Relaxed structures from a DFT study of Sc on Ga's site at the intrinsic stacking fault on (111) in GaP (F-43m)

They can include metastable forms, forms that only their symmetry keeps from distorting, and reference structures, such as a clean host or a free molecule. Many lattices were held, and may come from another functional. Learned potentials proposed many of the starting structures, and made any amorphous part.

A periodic cell with the fault and a point defect at one site (95 Ga, 96 P and 1 Sc atoms), relaxed in r2SCAN:
192
Lattice="11.5961 -6.695 0 0 13.3901 0 0 0 25.2799" pbc="T T T"
P 5.797 -3.347 2.347
P 3.865 0 2.35
P 7.73 0.001 2.346
P 9.665 3.348 2.345
P 0 6.694 2.347
P 3.866 6.694 2.346
P 7.732 6.696 2.346
P 9.665 -3.348 2.351
P 0 0 2.35
P 1.933 3.347 2.35
P 5.796 3.347 2.351
P 1.933 10.044 2.351
Ga 7.73 -4.462 3.133
Ga 1.933 -1.114 3.14
Ga 5.798 -1.116 3.135
Ga 9.661 -1.115 3.132
Ga 0.002 2.231 3.141
Ga 3.864 2.23 3.14
Ga 7.733 2.233 3.132
Ga 1.933 5.579 3.136
Ga 5.8 5.58 3.132
Ga 9.663 5.579 3.135
Ga 0 8.925 3.133
Ga 3.865 8.925 3.132
P 7.727 -4.46 5.497
P 1.932 -1.114 5.508
P 5.796 -1.115 5.501
P 9.659 -1.113 5.497
P 0.002 2.231 5.508
P 3.862 2.23 5.508
P 7.734 2.235 5.496
P 1.933 5.578 5.502
P 5.803 5.581 5.497
P 9.665 5.58 5.501
P 0.001 8.922 5.497
P 3.865 8.922 5.497
Ga 9.658 -5.575 6.282
Ga 7.729 -2.23 6.29
Ga 11.59 -2.228 6.282
Ga 1.932 1.116 6.311
Ga 5.804 1.12 6.282
Ga 9.663 1.117 6.287
Ga 3.871 4.467 6.282
Ga 7.733 4.465 6.29
Ga 1.933 7.809 6.29
Ga 5.798 7.811 6.287
Ga 0 11.151 6.282
Ga 3.865 11.152 6.282
P 9.651 -5.571 8.645
P 11.583 -2.223 8.645
P 5.811 1.123 8.644
P 3.878 4.471 8.644
P 0 11.143 8.645
P 3.866 11.143 8.644
P 7.729 -2.23 8.657
P 1.932 1.116 8.685
P 9.663 1.116 8.652
P 7.733 4.465 8.657
P 1.933 7.808 8.657
P 5.799 7.811 8.652
Ga 3.897 -0.018 9.423
Ga 1.932 3.385 9.423
Ga 11.564 6.677 9.424
Ga 9.66 -3.345 9.454
Ga 7.735 0.001 9.451
Ga 11.593 0.004 9.45
Ga 5.801 3.35 9.452
Ga 9.662 3.344 9.451
Ga 3.869 6.699 9.451
Ga 7.727 6.696 9.451
Ga 1.933 10.039 9.454
Ga 5.8 10.039 9.45
P 9.665 -3.348 11.833
P 4.002 -0.079 11.78
P 7.759 -0.007 11.828
P 11.587 0.029 11.828
P 5.797 3.347 11.832
P 9.643 3.326 11.828
P 1.932 3.505 11.78
P 11.457 6.615 11.782
P 3.873 6.723 11.829
P 7.701 6.688 11.828
P 1.933 10.044 11.833
P 5.819 10.021 11.828
Ga 7.733 -2.233 12.629
Ga 11.576 -2.188 12.631
Sc 1.931 1.115 12.577
Ga 5.845 1.112 12.63
Ga 9.663 1.116 12.637
Ga 11.568 4.423 12.631
Ga 3.885 4.506 12.63
Ga 7.728 4.462 12.628
Ga 1.933 7.813 12.629
Ga 5.797 7.811 12.637
Ga 9.614 7.807 12.632
Ga 3.893 11.119 12.631
P 3.87 -2.234 15.009
P 7.731 -2.232 15.007
P 5.802 1.113 15.009
P 9.663 1.115 15.012
P 0 4.467 15.01
P 3.865 4.467 15.009
P 7.731 4.463 15.006
P 11.592 4.461 15.01
P 1.933 7.81 15.007
P 5.798 7.81 15.013
P 9.66 7.808 15.01
P 1.932 1.115 15.108
Ga 5.801 -3.349 15.803
Ga 9.663 -3.347 15.797
Ga 3.879 -0.008 15.827
Ga 7.732 -0.001 15.803
Ga 5.799 3.348 15.797
Ga 9.662 3.346 15.803
Ga 1.933 3.363 15.827
Ga 0.001 6.697 15.803
Ga 3.865 6.696 15.803
Ga 7.729 6.693 15.803
Ga 11.582 6.687 15.827
Ga 1.933 10.041 15.797
P 5.801 -3.347 18.169
P 9.665 -3.348 18.164
P 3.876 -0.007 18.187
P 7.733 -0.003 18.168
P 5.797 3.347 18.163
P 9.661 3.347 18.168
P 1.933 3.36 18.187
P 0.002 6.696 18.169
P 3.865 6.697 18.168
P 7.729 6.693 18.168
P 11.585 6.688 18.188
P 1.933 10.043 18.164
Ga 7.733 -4.465 18.954
Ga 5.807 -1.12 18.968
Ga 9.666 -1.117 18.954
Ga -0.001 2.232 18.957
Ga 3.867 2.232 18.957
Ga 7.729 2.23 18.953
Ga 1.934 5.588 18.968
Ga 5.796 5.578 18.954
Ga 9.655 5.574 18.968
Ga 0 8.928 18.953
Ga 3.866 8.929 18.954
Ga 1.933 12.273 18.957
P 7.733 -4.464 21.32
P 1.933 -1.117 21.323
P 5.803 -1.119 21.331
P 9.665 -1.117 21.32
P 0 2.232 21.324
P 3.866 2.232 21.323
P 7.73 2.231 21.32
P 1.933 5.584 21.331
P 5.797 5.578 21.32
P 9.66 5.577 21.33
P 0 8.928 21.32
P 3.866 8.928 21.32
Ga 9.663 -5.579 22.111
Ga 3.866 -2.232 22.111
Ga 7.736 -2.234 22.113
Ga 1.933 1.116 22.109
Ga 5.799 1.115 22.111
Ga 9.664 1.116 22.106
Ga 0 4.463 22.111
Ga 3.866 4.464 22.111
Ga 7.727 4.461 22.112
Ga 1.934 7.816 22.113
Ga 5.799 7.811 22.107
Ga 0 11.158 22.11
P 9.664 -5.579 24.476
P 3.866 -2.232 24.476
P 7.734 -2.233 24.477
P 1.933 1.116 24.476
P 5.798 1.116 24.476
P 9.664 1.116 24.472
P 0.001 4.463 24.477
P 3.865 4.463 24.476
P 7.729 4.462 24.477
P 1.933 7.813 24.477
P 5.799 7.811 24.473
P 0 11.158 24.476
Ga 5.799 -3.348 25.261
Ga 9.666 -3.349 25.265
Ga 0.001 0 25.264
Ga 3.865 0 25.263
Ga 7.731 0 25.26
Ga 1.933 3.347 25.264
Ga 5.797 3.346 25.265
Ga 9.664 3.347 25.26
Ga 0 6.695 25.262
Ga 3.866 6.695 25.261
Ga 7.731 6.695 25.26
Ga 1.933 10.045 25.265

A periodic cell with the fault and a point defect at one site (95 Ga, 96 P and 1 Sc atoms), relaxed in r2SCAN:
192
Lattice="11.5961 -6.695 0 0 13.3901 0 0 0 25.2799" pbc="T T T"
P 5.79 -3.343 2.338
P 9.663 -3.348 2.343
P 0.001 0 2.347
P 3.866 0.001 2.343
P 7.731 0 2.349
P 1.934 3.347 2.343
P 9.665 3.347 2.343
P 5.807 3.353 2.338
P 0.001 6.685 2.338
P 3.866 6.695 2.349
P 7.732 6.696 2.343
P 1.933 10.042 2.343
Ga 7.722 -4.458 3.116
Ga 1.934 -1.117 3.134
Ga 5.797 -1.114 3.134
Ga 9.663 -1.119 3.134
Ga 0.001 2.233 3.134
Ga 3.876 2.237 3.116
Ga 7.735 2.232 3.134
Ga 1.934 5.576 3.134
Ga 5.801 5.582 3.134
Ga 9.663 5.579 3.134
Ga 0.001 8.915 3.116
Ga 3.863 8.927 3.134
P 7.712 -4.452 5.475
P 1.934 -1.116 5.5
P 5.795 -1.113 5.502
P 9.664 -1.119 5.502
P 0 2.232 5.5
P 3.885 2.243 5.475
P 7.734 2.233 5.502
P 1.933 5.575 5.502
P 5.801 5.581 5.501
P 9.663 5.579 5.5
P 0.001 8.904 5.476
P 3.863 8.928 5.502
Ga 9.638 -5.564 6.257
Ga 3.865 -2.231 6.294
Ga 7.728 -2.229 6.288
Ga 1.959 1.13 6.256
Ga 5.802 1.118 6.288
Ga 9.663 1.112 6.288
Ga 0 4.462 6.294
Ga 3.869 4.466 6.288
Ga 7.733 4.464 6.294
Ga 1.934 7.807 6.288
Ga 5.795 7.813 6.288
Ga 0 11.129 6.257
P 9.547 -5.512 8.609
P 2.051 1.184 8.608
P 0 11.023 8.609
P 3.864 -2.231 8.663
P 7.712 -2.213 8.656
P 5.823 1.124 8.656
P 9.658 1.09 8.656
P 0 4.462 8.663
P 3.885 4.481 8.656
P 7.732 4.465 8.662
P 1.939 7.785 8.656
P 5.773 7.819 8.656
Ga 5.795 -3.345 9.457
Ga 9.637 -3.315 9.454
Sc 0.002 0 9.464
Ga 3.907 0.006 9.454
Ga 7.731 0 9.458
Ga 9.648 3.309 9.454
Ga 1.959 3.381 9.454
Ga 5.802 3.35 9.457
Ga 0 6.69 9.457
Ga 3.866 6.695 9.458
Ga 7.69 6.701 9.454
Ga 1.948 10.003 9.454
P 5.799 -3.348 11.835
P 9.66 -3.347 11.835
P 3.868 0.002 11.835
P 7.731 0 11.835
P 1.935 3.348 11.835
P 5.797 3.347 11.836
P 9.664 3.345 11.835
P 0 6.696 11.836
P 3.865 6.695 11.835
P 7.728 6.697 11.835
P 1.932 10.039 11.835
P 0 0 11.975
Ga 3.866 -2.232 12.631
Ga 7.73 -2.23 12.634
Ga 5.8 1.115 12.634
Ga 9.662 1.115 12.634
Ga 0 4.464 12.631
Ga 3.865 4.465 12.634
Ga 7.73 4.463 12.631
Ga 1.934 7.81 12.634
Ga 5.796 7.81 12.633
Ga 9.642 -5.567 12.669
Ga 1.953 1.127 12.67
Ga 0 11.134 12.67
P 9.651 -5.572 15.038
P 3.864 -2.231 15.01
P 7.729 -2.23 15.011
P 1.946 1.123 15.038
P 5.8 1.117 15.011
P 9.664 1.113 15.011
P 0 4.461 15.01
P 3.867 4.464 15.011
P 7.733 4.464 15.01
P 1.933 7.808 15.011
P 5.796 7.812 15.01
P 0 11.144 15.038
Ga 5.797 -3.347 15.8
Ga 9.661 -3.339 15.811
Ga 0 0 15.797
Ga 3.874 -0.002 15.812
Ga 7.731 0 15.801
Ga 5.8 3.349 15.8
Ga 9.658 3.341 15.811
Ga 1.936 3.355 15.811
Ga 0.001 6.693 15.8
Ga 3.866 6.695 15.801
Ga 7.722 6.693 15.811
Ga 1.939 10.036 15.811
P 5.798 -3.348 18.165
P 9.663 -3.344 18.173
P 0 0 18.164
P 3.869 -0.002 18.173
P 7.731 0 18.166
P 5.799 3.347 18.166
P 9.661 3.345 18.173
P 1.933 3.351 18.173
P 0 6.694 18.166
P 3.866 6.695 18.166
P 7.727 6.693 18.173
P 1.936 10.04 18.173
Ga 7.73 -4.463 18.954
Ga 1.932 -1.116 18.953
Ga 5.801 -1.117 18.957
Ga 9.664 -1.113 18.957
Ga 0 2.231 18.953
Ga 3.866 2.232 18.955
Ga 7.729 2.23 18.957
Ga 1.933 5.582 18.957
Ga 5.796 5.577 18.957
Ga 9.664 5.579 18.953
Ga 0 8.925 18.955
Ga 3.868 8.925 18.957
P 7.731 -4.463 21.32
P 1.932 -1.116 21.319
P 5.8 -1.117 21.321
P 9.664 -1.115 21.321
P 0 2.23 21.318
P 3.866 2.232 21.321
P 7.73 2.23 21.321
P 1.933 5.58 21.321
P 5.797 5.578 21.321
P 9.665 5.579 21.318
P 0.001 8.926 21.32
P 3.867 8.926 21.321
Ga 9.664 -5.579 22.106
Ga 3.865 -2.231 22.104
Ga 7.732 -2.232 22.108
Ga 1.933 1.116 22.106
Ga 5.798 1.115 22.109
Ga 9.664 1.116 22.109
Ga 0.001 4.462 22.104
Ga 3.865 4.463 22.109
Ga 7.732 4.464 22.104
Ga 1.934 7.811 22.109
Ga 5.799 7.81 22.108
Ga 0 11.158 22.106
P 9.664 -5.579 24.471
P 3.863 -2.231 24.468
P 7.731 -2.231 24.473
P 1.933 1.115 24.472
P 5.799 1.115 24.474
P 9.664 1.115 24.473
P 0.001 4.46 24.468
P 3.866 4.463 24.473
P 7.734 4.465 24.468
P 1.934 7.81 24.474
P 5.798 7.81 24.473
P 0.001 11.158 24.472
Ga 5.795 -3.346 25.254
Ga 9.664 -3.348 25.258
Ga 0 0 25.261
Ga 3.866 0 25.258
Ga 7.731 0 25.262
Ga 1.933 3.347 25.258
Ga 5.803 3.35 25.254
Ga 9.664 3.348 25.258
Ga 0.001 6.69 25.254
Ga 3.866 6.695 25.262
Ga 7.732 6.695 25.258
Ga 1.933 10.042 25.258

A periodic cell with the fault and a point defect at one site (95 Ga, 96 P and 1 Sc atoms), relaxed in r2SCAN:
192
Lattice="11.5961 -6.695 0 0 13.3901 0 0 0 25.2799" pbc="T T T"
P 7.731 0 2.349
P 3.866 6.695 2.349
P 5.801 -3.349 2.354
P 9.665 -3.348 2.353
P 0.001 0 2.351
P 3.865 0 2.352
P 1.933 3.347 2.352
P 5.796 3.346 2.354
P 9.664 3.348 2.353
P 0.001 6.698 2.354
P 7.732 6.695 2.353
P 1.933 10.043 2.353
Ga 7.734 -4.465 3.142
Ga 1.933 -1.116 3.14
Ga 5.799 -1.116 3.137
Ga 9.664 -1.116 3.137
Ga 0.001 2.231 3.14
Ga 3.864 2.23 3.142
Ga 7.731 2.231 3.137
Ga 1.934 5.58 3.137
Ga 5.798 5.58 3.137
Ga 9.665 5.579 3.14
Ga 0.001 8.929 3.142
Ga 3.866 8.926 3.137
P 7.733 -4.465 5.508
P 1.932 -1.116 5.506
P 5.799 -1.115 5.502
P 9.663 -1.116 5.502
P 0.001 2.23 5.507
P 3.864 2.231 5.507
P 7.731 2.231 5.502
P 1.934 5.579 5.502
P 5.798 5.58 5.502
P 9.665 5.579 5.507
P 0 8.928 5.508
P 3.865 8.926 5.502
Ga 9.666 -5.58 6.298
Ga 3.867 -2.232 6.287
Ga 7.73 -2.231 6.29
Ga 1.932 1.115 6.298
Ga 5.799 1.116 6.289
Ga 9.663 1.115 6.29
Ga 0 4.464 6.288
Ga 3.866 4.464 6.289
Ga 7.731 4.463 6.287
Ga 1.933 7.81 6.29
Ga 5.798 7.811 6.29
Ga 0.001 11.16 6.298
P 9.665 -5.581 8.665
P 3.868 -2.234 8.65
P 7.729 -2.23 8.654
P 1.932 1.114 8.664
P 5.801 1.117 8.653
P 9.663 1.113 8.654
P 0 4.466 8.651
P 3.867 4.465 8.654
P 7.728 4.462 8.651
P 1.932 7.807 8.654
P 5.795 7.811 8.654
P 0 11.159 8.664
Ga 9.663 -3.342 9.442
Ga 3.871 -0.003 9.441
Ga 7.731 0 9.449
Ga 5.797 3.347 9.45
Ga 9.659 3.344 9.442
Ga 1.933 3.353 9.442
Ga 3.865 6.695 9.449
Ga 7.725 6.692 9.442
Ga 1.938 10.039 9.442
Ga 5.799 -3.348 9.45
Ga 0 -0.001 9.471
Ga 0 6.695 9.45
P 5.801 -3.349 11.828
P 9.663 -3.333 11.816
P 3.879 -0.008 11.815
P 7.731 0 11.825
P 5.795 3.346 11.828
P 9.65 3.339 11.816
P 1.933 3.362 11.816
P 0 6.697 11.829
P 3.865 6.695 11.825
P 7.717 6.687 11.816
P 1.946 10.034 11.816
P 0 -0.001 11.857
Ga 9.631 -5.562 12.597
Ga 3.868 -2.234 12.626
Ga 7.729 -2.228 12.626
Ga 1.964 1.133 12.597
Ga 5.802 1.115 12.625
Ga 9.661 1.112 12.626
Ga 0 4.466 12.627
Ga 3.866 4.467 12.626
Ga 7.727 4.461 12.626
Ga 1.935 7.807 12.626
Ga 5.794 7.81 12.625
Ga 0 11.121 12.597
P 9.523 -5.499 14.954
P 3.864 -2.231 15.003
P 7.71 -2.21 15.003
P 5.827 1.123 15.003
P 9.656 1.087 15.003
P 2.074 1.197 14.953
P 0 4.461 15.004
P 3.886 4.485 15.003
P 7.732 4.464 15.004
P 1.941 7.782 15.003
P 5.77 7.818 15.002
P 0 10.995 14.954
Sc 0.001 0 15.728
Ga 5.795 -3.346 15.797
Ga 9.637 -3.307 15.799
Ga 3.915 0.002 15.799
Ga 7.731 0 15.805
Ga 5.802 3.349 15.797
Ga 9.641 3.304 15.799
Ga 1.96 3.389 15.799
Ga 0.001 6.691 15.798
Ga 3.866 6.695 15.805
Ga 7.682 6.697 15.799
Ga 1.956 9.999 15.799
P 5.798 -3.347 18.164
P 9.664 -3.345 18.167
P 3.869 -0.001 18.167
P 7.732 0 18.17
P 5.799 3.348 18.164
P 9.662 3.345 18.167
P 1.933 3.351 18.167
P 0.001 6.694 18.164
P 3.865 6.695 18.17
P 7.728 6.694 18.167
P 1.936 10.04 18.167
P 0.001 -0.001 18.263
Ga 7.73 -4.463 18.952
Ga 1.946 -1.123 18.981
Ga 5.8 -1.116 18.958
Ga 9.664 -1.115 18.958
Ga 0.001 2.244 18.981
Ga 3.867 2.232 18.952
Ga 7.73 2.232 18.958
Ga 1.933 5.58 18.958
Ga 5.798 5.579 18.958
Ga 9.652 5.572 18.981
Ga 0.001 8.926 18.952
Ga 3.867 8.927 18.958
P 7.732 -4.463 21.32
P 1.945 -1.123 21.342
P 5.801 -1.118 21.325
P 9.665 -1.113 21.324
P 0.001 2.245 21.342
P 3.866 2.232 21.319
P 7.729 2.232 21.325
P 1.932 5.582 21.325
P 5.797 5.578 21.324
P 9.653 5.573 21.342
P 0 8.927 21.32
P 3.869 8.926 21.325
Ga 9.663 -5.578 22.112
Ga 3.875 -2.237 22.124
Ga 7.734 -2.232 22.11
Ga 1.935 1.116 22.112
Ga 5.797 1.114 22.11
Ga 9.663 1.118 22.11
Ga 0.001 4.473 22.124
Ga 3.864 4.463 22.11
Ga 7.723 4.459 22.123
Ga 1.934 7.813 22.111
Ga 5.801 7.809 22.11
Ga 0.001 11.157 22.112
P 9.664 -5.579 24.478
P 3.871 -2.234 24.487
P 7.733 -2.232 24.477
P 1.934 1.116 24.478
P 5.798 1.115 24.477
P 9.664 1.117 24.477
P 0.001 4.468 24.487
P 3.865 4.463 24.476
P 7.728 4.461 24.486
P 1.934 7.812 24.477
P 5.8 7.81 24.477
P 0.001 11.157 24.478
Ga 5.804 -3.35 25.269
Ga 9.665 -3.348 25.267
Ga 0.001 0 25.265
Ga 3.867 0 25.266
Ga 7.732 0 25.263
Ga 1.934 3.348 25.266
Ga 5.795 3.345 25.269
Ga 9.664 3.347 25.267
Ga 0.001 6.7 25.27
Ga 3.867 6.695 25.263
Ga 7.732 6.695 25.267
Ga 1.934 10.043 25.267

A periodic cell with the fault and a point defect at one site (95 Ga, 96 P and 1 Sc atoms), relaxed in r2SCAN:
192
Lattice="11.5961 -6.695 0 0 13.3901 0 0 0 25.2799" pbc="T T T"
P 5.798 -3.347 2.346
P 9.647 -3.336 2.319
P 0.003 0 2.345
P 3.869 0 2.343
P 7.731 0.003 2.346
P 1.936 3.348 2.343
P 9.669 3.349 2.346
P 5.82 3.359 2.317
P 0.002 6.692 2.346
P 3.869 6.692 2.346
P 7.736 6.697 2.346
P 1.935 10.02 2.318
Ga 7.731 -4.461 3.134
Ga 11.574 -4.448 3.1
Ga 5.801 -1.115 3.138
Ga 9.663 -1.113 3.134
Ga 3.894 2.247 3.099
Ga 7.737 2.234 3.134
Ga 1.935 5.579 3.138
Ga 5.804 5.582 3.134
Ga 9.667 5.58 3.138
Ga 0.003 8.924 3.134
Ga 3.868 8.923 3.134
Ga 1.936 12.245 3.1
P 11.481 -4.394 5.453
P 5.801 -1.114 5.507
P 9.648 -1.097 5.503
P 7.759 2.241 5.503
P 11.594 2.208 5.503
P 3.989 2.302 5.452
P 1.936 5.579 5.507
P 5.82 5.597 5.503
P 9.669 5.581 5.507
P 3.875 8.902 5.503
P 7.71 8.936 5.503
P 1.937 12.137 5.453
Ga 7.732 -2.229 6.297
Ga 11.576 -2.197 6.293
Sc 1.937 1.116 6.293
Ga 5.842 1.121 6.293
Ga 9.667 1.117 6.297
Ga 11.584 4.427 6.293
Ga 3.892 4.497 6.293
Ga 7.738 4.467 6.297
Ga 1.936 7.808 6.297
Ga 5.802 7.811 6.298
Ga 9.627 7.816 6.294
Ga 3.887 11.122 6.293
P 9.665 -5.577 8.665
P 3.869 -2.232 8.664
P 7.732 -2.229 8.664
P 5.802 1.118 8.664
P 9.666 1.118 8.664
P 0.002 4.466 8.664
P 3.869 4.466 8.664
P 7.735 4.466 8.664
P 1.935 7.811 8.664
P 5.8 7.812 8.664
P 0.002 11.159 8.664
P 1.936 1.117 8.807
Ga 5.8 -3.347 9.46
Ga 9.665 -3.345 9.46
Ga 3.888 -0.01 9.497
Ga 7.734 0.003 9.459
Ga 9.667 3.349 9.459
Ga 1.935 3.372 9.497
Ga 5.802 3.35 9.46
Ga 0.001 6.697 9.46
Ga 3.869 6.697 9.459
Ga 7.733 6.698 9.459
Ga 11.58 6.686 9.497
Ga 1.935 10.043 9.46
P 5.8 -3.347 11.837
P 9.665 -3.346 11.838
P 7.732 0.001 11.837
P 5.797 3.349 11.839
P 9.662 3.348 11.837
P 0 6.698 11.837
P 3.866 6.699 11.837
P 7.729 6.696 11.837
P 1.933 10.045 11.838
P 3.878 -0.006 11.865
P 1.933 3.364 11.865
P 11.584 6.689 11.865
Ga 9.655 -5.575 12.644
Ga 7.732 -2.23 12.633
Ga 11.59 -2.224 12.644
Ga 1.933 1.117 12.628
Ga 5.807 1.119 12.644
Ga 9.663 1.118 12.632
Ga 3.871 4.472 12.644
Ga 7.73 4.465 12.633
Ga 11.594 4.456 12.644
Ga 1.933 7.813 12.633
Ga 5.798 7.812 12.632
Ga 3.868 11.151 12.644
P 9.658 -5.576 15.017
P 7.728 -2.23 15.009
P 11.591 -2.229 15.017
P 1.931 1.117 15.006
P 5.799 1.119 15.017
P 9.661 1.117 15.008
P 3.866 4.466 15.017
P 7.73 4.465 15.01
P 11.595 4.461 15.017
P 1.931 7.811 15.01
P 5.796 7.811 15.008
P 3.863 11.155 15.017
Ga 11.595 -6.694 15.798
Ga 5.798 -3.349 15.801
Ga 9.658 -3.344 15.805
Ga 3.863 0.001 15.798
Ga 7.731 0.001 15.801
Ga 11.593 0.004 15.801
Ga 1.93 3.348 15.798
Ga 9.66 3.347 15.801
Ga 5.799 3.351 15.805
Ga 3.864 6.698 15.801
Ga 7.727 6.696 15.801
Ga 1.931 10.04 15.805
P 9.659 -3.348 18.168
P 3.861 0 18.161
P 7.728 -0.001 18.164
P 11.592 0.001 18.165
P 1.929 3.346 18.162
P 5.795 3.347 18.168
P 9.659 3.346 18.165
P 3.862 6.695 18.164
P 7.726 6.694 18.165
P 11.593 6.695 18.161
P 1.929 10.041 18.168
P 5.795 10.041 18.164
Ga 5.794 -1.116 18.947
Ga 1.929 5.578 18.947
Ga 9.661 5.579 18.947
Ga 11.593 -4.464 18.95
Ga 9.66 -1.116 18.952
Ga 3.861 2.231 18.95
Ga 7.728 2.23 18.952
Ga 11.592 2.231 18.953
Ga 5.794 5.579 18.953
Ga 3.863 8.926 18.953
Ga 7.727 8.925 18.953
Ga 1.929 12.274 18.95
P 11.594 -4.465 21.316
P 5.793 -1.116 21.311
P 9.661 -1.116 21.317
P 3.862 2.23 21.315
P 7.729 2.23 21.317
P 11.593 2.23 21.318
P 1.93 5.576 21.311
P 5.795 5.579 21.317
P 9.663 5.579 21.311
P 3.863 8.925 21.317
P 7.727 8.925 21.317
P 1.93 12.273 21.316
Ga 7.725 -2.231 22.098
Ga 11.594 -2.233 22.102
Ga 1.93 1.115 22.105
Ga 5.795 1.114 22.101
Ga 9.661 1.115 22.106
Ga 3.862 4.462 22.102
Ga 7.732 4.465 22.098
Ga 11.594 4.462 22.102
Ga 1.93 7.805 22.098
Ga 5.796 7.809 22.107
Ga 9.661 7.81 22.102
Ga 3.863 11.158 22.102
P 9.663 -5.579 24.467
P 7.722 -2.227 24.461
P 1.933 1.115 24.471
P 5.798 1.116 24.466
P 9.663 1.115 24.473
P -0.001 4.462 24.466
P 3.866 4.462 24.466
P 7.74 4.468 24.461
P 1.933 7.8 24.461
P 5.798 7.81 24.473
P 0.001 11.157 24.467
P 3.864 11.157 24.467
Ga 9.653 -3.342 25.24
Ga 5.808 3.353 25.238
Ga 1.933 10.03 25.24
Ga 3.867 -0.002 25.257
Ga 7.729 0.001 25.258
Ga 1.933 3.348 25.257
Ga 9.666 3.348 25.259
Ga -0.001 6.691 25.258
Ga 3.866 6.692 25.259
Ga 7.733 6.696 25.259
Ga 5.796 10.043 25.259
Ga -0.001 13.389 25.258
